Relaxed point defects in Cd4GeSe6 (Cc)

Each is one defect in a periodic cell, named by the atoms that it adds and removes. Nearby atoms may have rearranged, and its site needn't be the most stable one. Unless it was free, the lattice is the bulk crystal's, which may come from another functional.

One interstitial H atom (Cd24Ge6HSe36, charge +1), loosely relaxed in r2SCAN+rVV10:
67
Lattice="-4.3762 0 12.1171 -6.4488 11.1569 -0.0018 -6.4488 -11.1569 -0.0018" pbc="T T T"
Cd -6.458 -10.608 0.013
Cd -6.454 4.281 0.016
Cd -8.526 -6.68 0.114
Cd -2.053 -2.92 0.07
Se -8.766 -1.9 0.123
Se -2.341 1.851 0.115
Se -8.786 5.606 0.088
Se -5.783 -7.358 2.088
Se -5.834 0.036 2.081
Se -5.799 7.525 2.062
Se -8.855 2.23 2.261
Cd -9.696 -2.924 2.387
Cd -3.246 0.774 2.357
Cd -9.964 5.208 2.402
Se -9 -5.545 2.527
Se -5.451 -3.668 2.5
Se -2.502 -1.829 2.516
Se -11.926 0.13 2.499
Se -5.46 3.819 2.489
H -9.534 1.133 2.96
Ge -6.703 9.408 3.141
Ge -6.769 -5.502 3.15
Ge -6.636 1.946 3.158
Cd -6.201 -1.542 4.215
Cd -12.722 2.208 4.191
Cd -6.22 5.93 4.168
Se -8.848 -9.469 4.697
Se -8.795 -2.016 4.7
Se -8.81 5.478 4.74
Se -12.964 -2.1 5.439
Se -6.6 1.61 5.444
Se -6.545 -5.821 5.453
Cd -8.651 -4.289 6.101
Se -10.959 1.827 6.14
Cd -8.672 3.199 6.098
Cd -8.608 10.591 6.099
Se -10.975 -5.609 6.169
Se -4.495 -1.875 6.192
Cd -10.685 -0.806 6.206
Cd -4.26 2.92 6.192
Cd -10.721 6.655 6.233
Se -8.014 -7.557 8.112
Se -8.019 -0.116 8.122
Se -8.012 7.329 8.125
Cd -11.905 -4.564 8.42
Cd -5.456 -0.825 8.424
Cd -11.897 2.89 8.385
Se -7.636 3.601 8.548
Se -7.635 -3.837 8.558
Se -11.167 -1.948 8.602
Se -14.077 -0.127 8.576
Se -4.726 1.79 8.595
Se -11.173 5.501 8.62
Ge -8.918 -9.445 9.182
Ge -8.915 -2.006 9.202
Ge -8.911 5.436 9.193
Cd -8.427 -5.923 10.194
Cd -14.866 -2.238 10.229
Cd -8.402 1.508 10.207
Se -11.012 -5.479 10.746
Se -10.984 2.026 10.725
Se -10.99 9.446 10.745
Se -8.737 -1.641 11.507
Se -15.172 2.069 11.489
Se -8.726 5.797 11.498
Cd -12.888 0.688 11.993
Cd -10.805 -3.218 12.112

One interstitial H atom (Cd24Ge6HSe36, charge -1), loosely relaxed in r2SCAN+rVV10:
67
Lattice="-4.3762 0 12.1171 -6.4488 11.1569 -0.0018 -6.4488 -11.1569 -0.0018" pbc="T T T"
Cd -6.484 -3.117 0.005
Cd -6.474 4.211 0.03
Cd -8.502 -6.686 0.078
Cd -2.14 -2.932 0.076
Se -8.788 5.59 0.128
Se -8.836 -1.851 0.169
Cd -8.737 0.805 0.295
Se -5.828 -7.314 2.028
Se -5.874 0.096 2.091
Se -5.859 7.508 2.053
Cd -3.313 0.853 2.249
Se -11.968 0.096 2.342
Cd -9.741 -2.988 2.373
Cd -9.713 4.551 2.38
Se -8.987 -5.581 2.513
Se -5.488 -3.598 2.477
Se -2.559 -1.768 2.481
Se -5.495 3.832 2.526
Se -9.056 1.926 2.694
Ge -6.741 -5.447 3.129
Ge -6.754 9.428 3.079
Ge -6.769 1.99 3.163
Cd -12.681 2.141 4.049
Cd -6.241 -1.518 4.17
Cd -6.243 5.937 4.191
Se -8.827 -9.454 4.6
Se -8.825 -2.021 4.668
Se -8.813 5.419 4.722
Se -6.521 -5.795 5.428
Se -12.98 -2.056 5.382
Se -6.538 1.648 5.464
Se -10.891 -5.573 6.115
Cd -8.581 -4.235 6.126
Se -4.48 -1.859 6.126
Se -11.031 1.858 6.056
Cd -4.222 2.954 6.089
Cd -8.61 10.647 6.078
Cd -10.68 -0.74 6.152
Cd -8.664 3.155 6.189
Cd -10.686 6.671 6.17
Se -7.956 -0.148 8.05
Se -7.855 -7.535 8.162
Se -8.006 7.475 8.153
Cd -11.955 -4.7 8.388
Cd -5.416 -0.845 8.384
Se -7.253 3.925 8.423
Se -11.128 -2.02 8.496
Se -14.036 -0.089 8.55
Se -4.636 1.777 8.491
Cd -11.685 2.816 8.54
Se -7.588 -3.832 8.591
H -9.723 2.476 8.635
Se -11.091 5.516 8.561
Ge -8.835 5.51 9.14
Ge -8.852 -9.398 9.171
Ge -8.9 -1.986 9.167
Cd -8.561 1.787 9.877
Cd -8.411 -5.93 10.226
Cd -14.87 -2.115 10.25
Se -11.036 9.421 10.727
Se -10.99 -5.401 10.773
Se -11.203 1.878 11.029
Se -8.765 -1.598 11.469
Se -15.319 2.099 11.486
Se -8.742 5.736 11.472
Cd -11.006 -10.574 12.028
Se -6.891 1.869 12.039
